Relaxed point defects in TaAsMg4Cu6O12 (C2/m)

Each is one defect in a periodic cell, named by the atoms that it adds and removes. Nearby atoms may have rearranged, and its site needn't be the most stable one. Unless it was free, the lattice is the bulk crystal's, which may come from another functional.

O in place of one Ta atom (As4Cu24Mg16O49Ta3, charge -6, atomic moments summing to 0.9 μB), loosely relaxed in r2SCAN:
96
Lattice="-1.5629 0 10.3952 -0.7814 9.1219 5.1976 -11.5295 0 0.0268" pbc="T T T"
O -10.487 1.717 1.135
O -4.903 0.04 1.232
Cu -8.784 1.491 1.423
Cu -3.087 0.03 1.513
O -6.95 1.395 1.712
O -1.389 0.003 1.851
Mg -11.844 1.477 2.502
As -6.108 0.034 2.627
Mg -6.119 3.023 2.617
As -0.406 4.541 2.593
O -5.279 1.406 3.576
O -11.066 3.201 3.583
O -11.074 5.898 3.552
Cu -9.169 0.007 3.731
O -5.279 4.592 3.673
O -10.996 0.006 3.785
Cu -3.445 1.435 3.8
Cu -9.232 3.11 3.776
Cu -3.426 4.573 3.753
Cu -9.263 5.964 3.831
O -7.33 0.026 4.012
O -1.602 4.486 3.996
O -7.421 3.111 4.2
O -7.469 6.056 4.247
O -1.688 1.506 4.265
O -1.161 8.018 4.578
Ta -0.795 0.012 5.221
Mg -6.554 1.513 5.216
Mg -0.787 3.086 5.196
Ta -6.562 4.584 5.21
Mg -6.545 7.67 5.245
Mg -12.199 6.207 5.284
O -11.449 1.53 6.151
O -5.638 3.119 6.183
O -5.618 6.06 6.186
O -5.747 0.031 6.336
O -11.487 4.524 6.419
Cu -3.931 0.013 6.634
Cu -9.676 1.581 6.56
Cu -3.846 3.138 6.639
Cu -3.811 5.995 6.577
O -11.166 7.27 6.558
O -7.871 1.64 6.718
Cu -9.66 4.636 6.685
Cu -9.494 7.619 6.731
O -2.02 3.225 6.838
O -7.8 4.635 6.755
O -2.005 5.923 6.864
O -7.682 7.774 6.916
Mg -12.653 7.639 7.736
As -7.045 0.047 7.826
Mg -6.951 3.033 7.805
As -12.693 4.567 7.835
Mg -6.857 6.153 7.825
Mg -1.246 1.505 7.925
O -11.556 0.11 8.466
O -6.137 1.46 8.782
O -11.847 3.215 8.75
O -11.857 5.887 8.825
O -6.042 7.79 8.787
O -6.052 4.574 8.883
Cu -4.317 1.574 9.018
Cu -10.039 3.119 9.034
Cu -4.205 4.467 8.97
Cu -10.014 6.052 8.966
Cu -4.211 7.749 9.016
Cu -9.965 0.108 9.113
O -2.385 4.592 9.197
O -2.611 1.775 9.272
O -8.236 3.103 9.435
O -8.191 6.068 9.386
O -2.448 7.611 9.448
O -8.218 0.044 9.503
Mg -7.3 1.514 10.44
Mg -13.082 2.932 10.427
Ta -7.364 4.589 10.397
Mg -1.578 6.03 10.401
Mg -7.328 7.665 10.416
O -6.426 3.117 11.389
O -6.433 6.045 11.383
O -12.246 7.597 11.394
O -12.282 4.572 11.615
Cu -10.455 7.558 11.692
Cu -4.617 3.115 11.761
Cu -4.631 5.967 11.786
Cu -10.459 4.5 11.854
O -8.606 4.54 11.943
O -8.662 7.554 11.899
O -2.886 9.108 11.92
O -2.812 5.864 12.009
O -2.81 3.182 12.067
Mg -7.776 6.141 12.99
Mg -13.431 7.685 13.185
O -7.004 7.724 13.978
Cu -5.23 7.551 14.114
O -3.568 7.022 14.218

O in place of one As atom (As3Cu24Mg16O49Ta4, charge -1, atomic moments summing to 3.8 μB), loosely relaxed in r2SCAN:
96
Lattice="-1.5629 0 10.3952 -0.7814 9.1219 5.1976 -11.5295 0 0.0268" pbc="T T T"
O -10.624 1.462 0.994
O -4.952 0.01 1.208
Cu -3.115 0.031 1.445
Cu -8.849 1.409 1.403
O -7.024 1.357 1.682
As -6.162 0 2.615
Mg -11.919 1.631 2.632
Mg -6.158 2.992 2.613
O -0.851 4.552 3
O -5.299 1.356 3.548
O -5.255 4.554 3.651
Cu -9.218 0.044 3.783
Cu -3.47 1.414 3.828
O -10.895 2.831 3.807
Cu -3.439 4.54 3.817
O -10.891 6.279 3.81
O -7.376 0.01 4.02
Cu -9.175 2.917 3.989
Cu -9.172 6.203 4
O -1.693 1.494 4.246
O -1.645 4.555 4.174
O -7.379 3.079 4.259
O -7.374 6.03 4.26
Mg -6.517 1.471 5.223
Ta -6.454 4.552 5.236
Mg -12.198 6.074 5.248
Mg -6.516 7.639 5.224
Mg -12.198 3.036 5.251
O -5.614 3.047 6.227
O -5.614 6.061 6.226
O -11.409 1.422 6.257
O -11.41 7.689 6.257
O -11.454 4.557 6.437
Cu -9.614 1.376 6.583
Cu -3.812 3.143 6.576
Cu -3.811 5.964 6.57
Cu -9.612 7.722 6.574
O -2.073 0.022 6.734
Cu -9.633 4.563 6.667
O -7.792 4.555 6.721
O -2.074 9.083 6.732
O -1.998 3.196 6.822
O -1.998 5.913 6.821
O -7.787 1.349 6.867
O -7.788 7.756 6.868
Mg -1.182 1.548 7.798
Mg -6.947 2.987 7.811
As -1.177 4.555 7.789
Mg -6.943 6.121 7.811
Mg -1.183 7.561 7.798
O -11.877 3.184 8.735
O -11.877 5.926 8.734
O -6.108 1.355 8.758
O -6.107 7.757 8.758
O -11.826 0.028 8.909
Cu -4.242 4.545 8.936
O -6.085 4.554 8.899
O -11.827 9.083 8.906
Cu -4.282 7.701 9.049
Cu -4.284 1.417 9.052
Cu -10.074 3.163 9.056
O -2.422 4.552 9.143
Cu -10.071 5.952 9.051
O -2.484 1.467 9.373
O -8.27 3.055 9.402
O -8.266 6.055 9.403
O -2.483 7.645 9.378
Ta -1.597 0.015 10.392
Mg -7.372 1.471 10.402
Mg -1.598 3.105 10.437
Ta -7.406 4.554 10.393
Mg -1.595 6.005 10.435
Mg -7.371 7.64 10.404
Ta -1.593 9.1 10.393
O -12.125 4.554 11.301
O -6.496 3.073 11.362
O -6.492 6.036 11.36
O -12.187 7.649 11.389
Cu -4.696 2.914 11.624
Cu -10.427 4.553 11.649
Cu -4.69 6.199 11.624
O -6.513 9.102 11.606
O -2.971 2.846 11.832
O -2.966 6.262 11.837
Cu -10.412 7.704 11.802
Cu -4.677 9.065 11.848
O -8.617 4.555 11.973
O -8.585 7.751 12.08
Mg -7.718 6.118 13.007
Mg -13.475 7.481 13.031
As -7.726 9.11 13.013
O -6.859 7.756 13.946
Cu -5.033 7.702 14.233
Cu -10.781 9.067 14.185
O -8.94 9.097 14.418
O -3.256 7.615 14.643

O in place of one As atom (As3Cu24Mg16O49Ta4, charge -3, atomic moments summing to 1.8 μB), loosely relaxed in r2SCAN:
96
Lattice="-1.5629 0 10.3952 -0.7814 9.1219 5.1976 -11.5295 0 0.0268" pbc="T T T"
Ta -0.017 0.01 0.005
O -10.624 1.457 1.003
O -4.952 0.016 1.208
Cu -3.11 0.064 1.441
Cu -8.851 1.449 1.437
O -7.015 1.367 1.688
As -6.165 0.004 2.616
Mg -0.395 1.652 2.608
Mg -6.125 3.002 2.615
O -0.804 4.55 2.969
O -5.293 1.359 3.55
O -5.222 4.563 3.67
Cu -9.217 0.056 3.79
Cu -3.465 1.405 3.832
O -10.892 2.795 3.823
Cu -3.396 4.581 3.783
O -10.892 6.299 3.825
O -7.368 0.015 4.026
Cu -9.165 2.946 3.958
Cu -9.164 6.171 3.973
O -7.358 3.081 4.249
O -1.605 4.554 4.154
O -1.693 1.483 4.255
O -7.356 6.039 4.254
Mg -6.519 1.48 5.223
Mg -12.176 3.03 5.238
Ta -6.481 4.558 5.221
Mg -12.174 6.07 5.242
Mg -6.517 7.641 5.224
O -5.618 3.057 6.228
O -5.618 6.064 6.228
O -11.41 1.411 6.271
O -11.411 7.687 6.273
O -11.46 4.549 6.439
Cu -9.608 1.375 6.565
Cu -3.815 3.14 6.571
Cu -3.815 5.956 6.561
Cu -9.61 7.724 6.577
O -2.07 0.027 6.735
Cu -9.636 4.562 6.659
O -7.79 4.561 6.724
O -2.072 9.072 6.734
O -2.002 3.19 6.807
O -2.005 5.907 6.807
O -7.78 1.357 6.867
O -7.78 7.762 6.869
Mg -1.185 1.542 7.797
Mg -6.934 2.997 7.816
As -1.186 4.55 7.79
Mg -6.931 6.123 7.817
Mg -1.191 7.556 7.798
O -11.892 3.177 8.722
O -11.894 5.923 8.724
O -6.103 1.358 8.757
O -6.102 7.764 8.758
O -11.827 0.035 8.913
O -6.124 4.56 8.914
O -11.827 9.058 8.91
Cu -4.277 4.545 8.968
Cu -4.279 1.426 9.08
Cu -10.087 3.19 9.081
O -2.445 4.546 9.131
Cu -10.086 5.931 9.071
Cu -4.28 7.699 9.077
O -2.475 1.454 9.374
O -8.273 3.027 9.378
O -8.274 6.094 9.379
O -2.48 7.643 9.376
Mg -7.363 1.479 10.402
Ta -7.514 4.56 10.387
Mg -7.359 7.641 10.405
Ta -1.578 9.086 10.399
Mg -1.602 3.118 10.467
Mg -1.601 5.979 10.469
O -6.525 3.096 11.339
O -12.115 4.547 11.283
O -6.525 6.024 11.341
O -12.188 7.639 11.401
Cu -4.719 2.933 11.596
Cu -10.403 4.547 11.6
Cu -4.719 6.163 11.607
O -6.513 9.109 11.603
O -2.997 2.822 11.826
O -2.994 6.269 11.831
Cu -10.414 7.672 11.831
Cu -4.672 9.072 11.838
O -8.607 4.56 12.023
O -8.578 7.754 12.083
Mg -7.694 6.119 13.01
Mg -1.958 7.444 13.006
As -7.726 9.116 13.012
O -6.855 7.761 13.946
Cu -5.027 7.694 14.229
Cu -10.781 9.036 14.187
O -8.932 9.101 14.42
O -3.256 7.613 14.652

O in place of one As atom (As3Cu24Mg16O49Ta4, charge -5), loosely relaxed in r2SCAN:
96
Lattice="-1.5629 0 10.3952 -0.7814 9.1219 5.1976 -11.5295 0 0.0268" pbc="T T T"
O -10.63 1.47 0.996
O -4.959 0.038 1.216
Cu -3.109 0.088 1.428
Cu -8.865 1.443 1.444
O -7.027 1.375 1.704
As -6.151 0.019 2.634
Mg -0.497 1.952 2.577
Mg -6.198 3.015 2.63
O -1.916 3.873 3.071
O -5.288 1.386 3.553
O -5.28 4.558 3.584
Cu -9.191 0.111 3.796
Cu -3.451 1.427 3.818
O -10.86 2.859 3.826
O -10.858 6.251 3.759
Cu -9.139 6.186 4.034
O -7.345 0.035 4.051
Cu -9.14 2.939 4.076
Cu -3.56 4.557 4.144
O -1.677 1.433 4.237
O -7.321 3.118 4.324
O -7.319 6.034 4.311
O -1.784 4.56 4.475
Mg -6.504 1.499 5.244
Mg -12.189 3.061 5.199
Mg -12.145 6.055 5.161
Mg -6.528 7.655 5.245
Ta -6.31 4.583 5.26
O -11.367 1.418 6.235
O -11.398 7.695 6.228
O -5.597 3.022 6.287
O -5.613 6.141 6.294
O -11.409 4.557 6.437
Cu -9.562 1.407 6.509
Cu -3.786 5.918 6.503
Cu -9.598 7.734 6.523
Cu -3.784 3.172 6.562
Cu -9.571 4.561 6.597
O -2.026 0.03 6.693
O -7.721 4.574 6.727
O -2.083 9.008 6.711
O -1.968 3.165 6.836
O -1.969 5.914 6.809
O -7.751 1.368 6.888
O -7.779 7.78 6.896
As -6.919 0.01 7.835
Mg -12.647 1.513 7.78
Mg -6.925 3.018 7.834
As -12.683 4.554 7.783
Mg -6.935 6.136 7.836
Mg -12.677 7.556 7.798
O -11.851 3.172 8.694
O -11.864 5.921 8.713
O -6.09 1.369 8.784
O -6.086 7.782 8.776
O -11.8 0.035 8.92
O -6.108 4.577 8.944
O -11.778 9.033 8.896
Cu -4.251 4.553 9.003
Cu -4.26 1.449 9.12
Cu -10.062 3.209 9.081
O -2.413 4.551 9.099
Cu -10.069 5.929 9.075
Cu -4.258 7.69 9.124
O -2.433 1.401 9.239
O -2.437 7.645 9.338
O -8.255 3.037 9.382
O -8.261 6.122 9.39
Ta -1.616 0.041 10.395
Mg -7.361 1.498 10.418
Mg -1.561 3.106 10.357
Ta -7.505 4.58 10.41
Mg -7.334 7.656 10.422
Ta -13.056 9.079 10.384
Mg -1.612 5.973 10.464
O -12.122 4.52 11.238
O -6.572 3.118 11.376
O -6.531 6.033 11.362
O -12.151 7.623 11.386
O -3.041 2.636 11.469
Cu -4.754 2.912 11.496
Cu -10.418 4.558 11.562
Cu -4.707 6.227 11.563
O -6.492 9.118 11.62
O -2.987 6.322 11.773
Cu -10.392 7.678 11.842
Cu -4.635 9.022 11.821
O -8.64 4.59 12.022
O -8.558 7.772 12.097
Mg -7.728 6.135 13.025
Mg -13.47 7.416 13.011
O -6.848 7.766 13.964
Cu -5.012 7.702 14.222
Cu -10.769 9.004 14.219
O -8.917 9.112 14.437
O -3.236 7.62 14.62

O in place of one As atom (As3Cu24Mg16O49Ta4, charge -7), loosely relaxed in r2SCAN:
96
Lattice="-1.5629 0 10.3952 -0.7814 9.1219 5.1976 -11.5295 0 0.0268" pbc="T T T"
O -10.607 1.449 0.961
O -4.952 0.019 1.24
Cu -3.11 0.07 1.443
Cu -8.844 1.414 1.392
O -7.026 1.372 1.705
As -6.154 0.006 2.63
Mg -0.417 1.784 2.574
Mg -6.234 2.998 2.63
O -1.983 3.928 3.125
O -5.304 1.384 3.528
O -5.314 4.5 3.584
Cu -9.209 0.091 3.768
Cu -3.47 1.414 3.804
O -10.897 2.869 3.787
O -10.889 6.233 3.75
O -7.373 0.019 4.009
Cu -9.173 6.135 4.038
Cu -9.174 2.971 4.053
O -1.692 1.439 4.218
Cu -3.612 4.59 4.178
O -7.357 3.113 4.307
O -7.375 5.986 4.33
O -1.839 4.642 4.532
Mg -12.248 3.095 5.129
Mg -6.527 1.496 5.23
Mg -12.139 6.078 5.177
Mg -6.533 7.636 5.246
Ta -6.332 4.583 5.258
O -5.597 0.001 6.123
O -11.396 1.443 6.204
O -11.403 7.705 6.223
O -5.6 3.039 6.27
O -5.634 6.097 6.341
O -11.421 4.561 6.424
Cu -9.587 1.528 6.452
Cu -3.794 5.932 6.51
Cu -9.6 7.75 6.506
Cu -3.795 3.172 6.571
Cu -9.581 4.534 6.591
O -2.011 0.043 6.701
O -7.741 4.573 6.741
O -2.074 9.02 6.708
O -7.8 1.508 6.795
O -1.974 3.176 6.834
O -1.968 5.931 6.828
O -7.789 7.761 6.905
As -6.888 0.019 7.827
Mg -12.645 1.535 7.773
Mg -6.945 3.015 7.834
As -12.675 4.559 7.781
Mg -6.97 6.121 7.837
Mg -12.67 7.568 7.792
O -11.843 3.178 8.69
O -11.848 5.935 8.703
O -6.094 7.757 8.748
O -11.823 0.031 8.891
O -6.042 1.639 8.945
O -6.071 4.604 8.925
O -11.809 9.087 8.855
Cu -4.224 4.558 8.966
Cu -10.053 3.196 9.066
O -2.391 4.555 9.106
Cu -10.058 5.942 9.112
Cu -4.264 7.692 9.114
Cu -4.25 1.62 9.179
O -2.425 1.449 9.25
O -2.435 7.653 9.32
O -8.263 3.098 9.433
O -8.244 6.06 9.409
Ta -1.639 0.045 10.361
Mg -7.357 1.496 10.423
Mg -13.074 3.117 10.418
Ta -7.369 4.569 10.446
Mg -1.592 5.987 10.442
Mg -7.344 7.647 10.413
Ta -13.074 9.095 10.389
O -12.108 4.547 11.228
O -6.522 3.1 11.436
O -6.469 6.033 11.382
O -12.159 7.644 11.35
O -2.975 2.645 11.562
Cu -4.699 2.92 11.616
Cu -10.415 4.585 11.62
Cu -4.657 6.23 11.559
Cu -4.595 9.055 11.61
Cu -10.383 7.546 11.695
O -2.937 6.331 11.762
O -8.617 4.564 11.984
O -8.601 7.591 11.971
Mg -7.743 6.13 13.032
Mg -13.448 7.426 13.004
O -6.78 7.434 14.176
Cu -5.006 7.515 14.382
Cu -10.8 9.054 14.36
O -3.211 7.627 14.61
O -9.006 9.114 14.636

O in place of one As atom (As3Cu24Mg16O49Ta4, charge -2, atomic moments summing to 2.8 μB), loosely relaxed in r2SCAN:
96
Lattice="-1.5629 0 10.3952 -0.7814 9.1219 5.1976 -11.5295 0 0.0268" pbc="T T T"
O -10.628 1.466 0.999
O -4.952 0.008 1.206
Cu -3.112 0.043 1.442
Cu -8.852 1.418 1.414
O -7.021 1.356 1.682
As -6.162 -0.001 2.614
Mg -0.398 1.641 2.606
Mg -6.153 2.991 2.61
O -0.807 4.549 3.003
O -5.297 1.355 3.548
O -5.241 4.551 3.65
Cu -9.217 0.033 3.783
Cu -3.467 1.415 3.825
O -10.898 2.821 3.812
Cu -3.417 4.538 3.76
O -10.892 6.294 3.82
O -7.373 0.008 4.021
Cu -9.172 2.966 3.958
Cu -9.167 6.158 3.967
O -1.629 4.556 4.162
O -1.694 1.491 4.254
O -7.37 3.079 4.253
O -7.364 6.03 4.252
Mg -6.521 1.472 5.22
Mg -12.192 3.037 5.246
Ta -6.464 4.556 5.225
Mg -12.187 6.074 5.244
Mg -6.52 7.636 5.221
O -5.616 3.048 6.223
O -5.615 6.06 6.224
O -11.411 1.424 6.263
O -11.412 7.69 6.268
O -11.459 4.556 6.44
Cu -9.614 1.376 6.583
Cu -3.815 3.136 6.582
Cu -3.813 5.967 6.572
Cu -9.613 7.715 6.587
O -2.07 0.026 6.734
Cu -9.634 4.567 6.659
O -7.789 4.555 6.72
O -2.072 9.08 6.732
O -2 3.195 6.82
O -2.001 5.913 6.818
O -7.785 1.351 6.865
O -7.782 7.756 6.869
Mg -1.184 1.548 7.8
Mg -6.945 2.99 7.809
As -1.181 4.555 7.792
Mg -6.941 6.12 7.811
Mg -1.187 7.563 7.798
O -11.884 3.185 8.736
O -11.884 5.927 8.734
O -6.105 1.357 8.756
O -6.103 7.756 8.758
O -11.827 0.036 8.909
Cu -4.256 4.548 8.948
O -6.1 4.554 8.901
O -11.827 9.077 8.909
Cu -10.074 5.96 9.038
Cu -4.28 1.423 9.062
Cu -10.077 3.162 9.052
O -2.432 4.555 9.141
Cu -4.28 7.698 9.06
O -2.479 1.461 9.376
O -8.271 3.048 9.395
O -8.27 6.065 9.396
O -2.48 7.648 9.378
Ta -1.58 0.011 10.398
Mg -7.37 1.471 10.401
Ta -7.437 4.555 10.392
Mg -1.604 6 10.446
Mg -7.366 7.638 10.403
Ta -1.581 9.097 10.398
Mg -1.614 3.109 10.45
O -12.126 4.554 11.291
O -6.51 3.077 11.356
O -6.501 6.031 11.356
O -12.186 7.645 11.392
Cu -4.708 2.927 11.627
Cu -4.697 6.173 11.63
O -6.511 9.104 11.602
Cu -10.443 4.556 11.719
O -2.984 2.84 11.836
O -2.973 6.264 11.836
Cu -10.412 7.689 11.819
Cu -4.673 9.073 11.845
O -8.621 4.557 11.982
O -8.579 7.751 12.08
Mg -7.709 6.117 13.007
Mg -13.477 7.465 13.032
As -7.723 9.112 13.009
O -6.856 7.757 13.944
Cu -5.029 7.702 14.229
Cu -10.78 9.061 14.183
O -8.934 9.098 14.415
O -3.255 7.618 14.647

O in place of one As atom (As3Cu24Mg16O49Ta4, charge -4, atomic moments summing to 0.9 μB), loosely relaxed in r2SCAN:
96
Lattice="-1.5629 0 10.3952 -0.7814 9.1219 5.1976 -11.5295 0 0.0268" pbc="T T T"
O -10.59 1.464 0.969
O -4.936 0.022 1.236
Cu -3.087 0.065 1.45
Cu -8.832 1.456 1.452
O -6.996 1.367 1.716
Mg -0.431 1.75 2.55
As -6.144 0.008 2.646
Mg -6.113 3 2.647
O -2.113 4.024 3.088
O -5.277 1.365 3.581
O -5.292 4.575 3.718
O -10.898 6.265 3.741
Cu -9.196 0.096 3.781
O -10.931 2.868 3.755
Cu -3.451 1.377 3.864
Cu -9.201 2.943 3.965
Cu -9.177 6.197 3.978
O -7.348 0.017 4.052
O -1.673 1.454 4.224
O -7.379 3.059 4.271
Cu -3.552 4.692 4.271
O -7.367 6.082 4.278
O -1.736 4.573 4.408
Mg -12.18 3.038 5.191
Ta -6.586 4.563 5.246
Mg -12.135 6.075 5.17
Mg -6.497 1.482 5.252
Mg -6.492 7.65 5.254
O -11.375 1.423 6.223
O -5.629 3.091 6.24
O -5.629 6.04 6.249
O -11.378 7.688 6.225
O -11.459 4.554 6.408
Cu -9.574 1.397 6.539
Cu -9.574 7.724 6.543
Cu -3.815 3.144 6.574
Cu -3.813 5.957 6.555
O -2.031 0.04 6.686
Cu -9.648 4.565 6.666
O -2.047 9.062 6.692
O -1.999 3.172 6.814
O -7.809 4.567 6.794
O -1.997 5.923 6.79
O -7.754 1.368 6.893
O -7.753 7.762 6.895
As -6.92 0.003 7.843
Mg -12.675 1.53 7.773
As -1.172 4.554 7.752
Mg -12.681 7.569 7.779
Mg -6.912 3 7.855
Mg -6.911 6.133 7.857
O -11.861 3.173 8.673
O -11.869 5.93 8.675
O -6.081 1.363 8.787
O -6.081 7.769 8.789
O -11.797 0.043 8.881
O -6.102 4.566 8.944
O -11.793 9.06 8.871
Cu -4.246 4.55 9.017
Cu -4.249 1.443 9.093
Cu -10.069 3.193 9.073
O -2.412 4.554 9.101
Cu -10.073 5.938 9.063
Cu -4.252 7.679 9.117
O -2.432 1.425 9.294
O -2.432 7.656 9.318
O -8.256 3.042 9.409
O -8.26 6.092 9.41
Ta -13.082 0.024 10.392
Mg -7.355 1.486 10.429
Mg -13.059 3.117 10.411
Ta -7.481 4.57 10.425
Mg -1.578 5.981 10.437
Mg -7.341 7.647 10.433
Ta -13.065 9.08 10.384
O -12.053 4.548 11.19
Cu -4.695 2.888 11.434
O -6.516 3.097 11.371
O -6.511 6.029 11.375
O -12.137 7.64 11.364
Cu -4.687 6.213 11.548
O -2.968 2.749 11.597
Cu -10.367 4.556 11.614
O -6.493 9.116 11.63
O -2.961 6.321 11.731
Cu -10.38 7.665 11.841
Cu -4.639 9.032 11.82
O -8.58 4.564 12.058
O -8.55 7.764 12.109
Mg -7.683 6.134 13.043
Mg -1.951 7.417 12.95
O -6.836 7.768 13.977
Cu -5.006 7.698 14.229
Cu -10.759 9.014 14.182
O -8.91 9.11 14.444
O -3.233 7.627 14.616

Cu in place of one O atom (As4Cu25Mg16O47Ta4, charge +1), loosely relaxed in r2SCAN:
96
Lattice="-1.5629 0 10.3952 -0.7814 9.1219 5.1976 -11.5295 0 0.0268" pbc="T T T"
O -10.586 1.5 1.001
Cu -2.965 0.761 1.206
Cu -8.777 1.409 1.353
O -1.238 0.041 1.552
O -6.939 1.343 1.619
Mg -11.859 1.568 2.641
Mg -6.133 2.971 2.61
As -0.402 4.565 2.602
O -5.263 1.4 3.613
O -11.063 3.213 3.571
O -11.109 5.934 3.564
O -5.266 4.551 3.694
Cu -3.441 1.458 3.809
Cu -9.237 3.137 3.826
Cu -3.44 4.541 3.792
Cu -9.29 5.936 3.802
O -1.617 4.551 4.007
O -1.651 1.471 4.215
O -7.442 3.045 4.235
O -7.495 5.947 4.175
Mg -6.806 7.541 5.09
Ta -12.257 0.004 5.238
Mg -6.527 1.449 5.222
Mg -12.31 3.08 5.23
Ta -6.561 4.505 5.201
Mg -0.801 6.044 5.201
Ta -12.287 9.12 5.247
O -11.407 1.499 6.226
O -5.648 3.063 6.205
O -5.672 6.093 6.172
O -11.425 7.62 6.218
O -11.502 4.565 6.423
Cu -3.853 5.86 6.489
Cu -9.615 1.41 6.617
Cu -3.853 3.142 6.566
Cu -9.629 7.662 6.623
O -2.061 0.006 6.719
O -7.826 4.545 6.729
Cu -9.67 4.567 6.664
O -2.053 5.91 6.848
O -7.802 7.708 6.846
O -7.786 1.34 6.876
O -2.04 3.195 6.854
Cu -4.942 8.026 6.902
Mg -1.199 1.562 7.802
Mg -6.948 2.989 7.807
As -1.187 4.558 7.798
Mg -7.004 6.088 7.826
Mg -1.224 7.565 7.798
As -6.867 9.119 7.805
O -6.096 1.351 8.763
O -11.873 3.201 8.762
O -11.881 5.929 8.751
O -6.065 4.538 8.88
O -6.056 7.577 8.873
O -11.773 9.105 8.908
Cu -9.928 9.082 8.942
Cu -10.002 0.029 8.984
Cu -10.054 3.145 9.019
Cu -4.23 4.57 8.982
Cu -10.062 5.989 9.02
Cu -4.281 1.406 9.096
O -8.168 0.017 9.24
O -2.401 4.561 9.204
O -8.085 9.099 9.184
Cu -4.267 7.553 9.263
O -2.478 1.489 9.435
O -8.256 3.097 9.396
O -8.276 6.027 9.454
O -2.453 7.64 9.452
Mg -7.405 1.547 10.335
Mg -13.09 3.082 10.427
Ta -7.348 4.565 10.405
Mg -13.086 6.041 10.433
Mg -7.345 7.616 10.432
O -6.427 3.044 11.367
O -6.44 6.019 11.41
O -12.195 7.627 11.433
O -12.275 4.565 11.626
O -6.5 9.093 11.631
Cu -4.636 5.975 11.739
Cu -4.635 3.198 11.751
Cu -10.408 7.694 11.832
Cu -4.669 9.099 11.842
Cu -10.441 4.533 11.866
O -8.602 4.519 11.945
O -2.813 3.2 12.058
O -2.827 5.92 12.051
O -8.582 7.746 12.094
Mg -7.722 6.09 13.004
Mg -2.002 7.567 13.001
As -7.72 9.106 13.013
O -6.921 7.745 13.991
O -12.612 9.121 14.085
Cu -5.11 7.74 14.372
O -3.289 7.657 14.644

Cu in place of one O atom (As4Cu25Mg16O47Ta4, charge +3), loosely relaxed in r2SCAN:
96
Lattice="-1.5629 0 10.3952 -0.7814 9.1219 5.1976 -11.5295 0 0.0268" pbc="T T T"
O -10.636 1.507 0.993
Cu -8.834 1.43 1.328
Cu -3.11 0.004 1.449
O -1.25 0.026 1.603
O -7.033 1.337 1.716
Mg -0.48 1.714 2.453
Mg -6.166 2.977 2.633
O -11.078 3.23 3.498
O -11.041 5.943 3.533
O -5.288 1.341 3.569
Cu -8.886 0.989 3.746
O -5.271 4.521 3.715
Cu -3.435 4.56 3.75
Cu -3.453 1.377 3.768
Cu -9.276 3.305 3.85
Cu -9.22 5.987 3.798
O -1.594 4.58 3.941
O -1.612 1.463 4.096
O -7.49 3.04 4.255
O -7.458 6.003 4.261
Mg -12.286 3.082 5.164
Mg -12.268 6.013 5.199
Mg -6.59 7.615 5.247
Ta -1.126 0.022 5.293
Mg -6.476 1.449 5.268
Ta -6.523 4.539 5.251
O -11.429 1.364 6.083
O -5.645 3.042 6.222
O -5.675 6.034 6.225
O -11.431 7.653 6.256
Cu -9.605 1.256 6.381
O -11.471 4.516 6.378
O -5.734 9.088 6.434
Cu -3.874 5.884 6.522
Cu -3.841 3.088 6.589
Cu -9.65 4.503 6.635
O -2.049 5.81 6.75
O -1.996 3.11 6.812
O -7.835 4.521 6.756
O -7.823 1.306 6.873
Cu -9.698 7.767 6.881
O -7.837 7.754 6.942
Mg -1.344 7.42 7.64
As -1.18 4.5 7.734
Mg -6.977 2.963 7.832
Mg -6.96 6.096 7.842
As -6.923 9.086 7.845
Mg -12.648 1.571 7.869
O -11.825 3.19 8.739
O -11.867 5.914 8.683
O -6.11 1.335 8.756
O -6.078 7.734 8.788
O -6.058 4.533 8.897
Cu -4.224 4.511 8.929
Cu -4.283 1.413 9.032
Cu -10.036 5.896 8.975
Cu -4.253 7.75 9.039
Cu -10.016 3.136 9.067
O -2.384 4.545 9.133
O -2.41 7.66 9.315
O -8.13 9.093 9.268
O -2.474 1.481 9.423
O -8.267 6.003 9.449
O -8.241 3.051 9.463
Cu -10.729 8.15 9.647
Mg -1.562 6.026 10.32
Ta -1.593 0.004 10.392
Mg -7.335 1.456 10.436
Mg -13.079 3.108 10.378
Ta -7.307 4.531 10.437
Mg -7.369 7.598 10.442
O -12.129 7.734 11.158
O -6.441 3.038 11.415
O -6.428 6.026 11.407
O -12.258 4.61 11.573
O -6.546 9.065 11.638
Cu -4.65 3.195 11.741
Cu -10.429 4.602 11.828
Cu -4.626 6.022 11.765
Cu -4.747 9.047 11.92
O -2.824 3.301 11.961
O -8.607 4.543 11.961
O -2.779 6.011 12.006
Cu -10.429 7.637 11.983
O -8.596 7.708 12.139
O -2.912 9.089 12.068
As -1.96 4.617 12.932
Mg -7.704 6.091 13.045
Mg -13.477 7.539 13.087
As -7.741 9.08 13.052
O -6.877 7.737 14
O -12.598 9.107 14.095
Cu -10.771 9.117 14.199
Cu -5.059 7.688 14.294
O -8.96 9.101 14.45
O -3.245 7.623 14.656
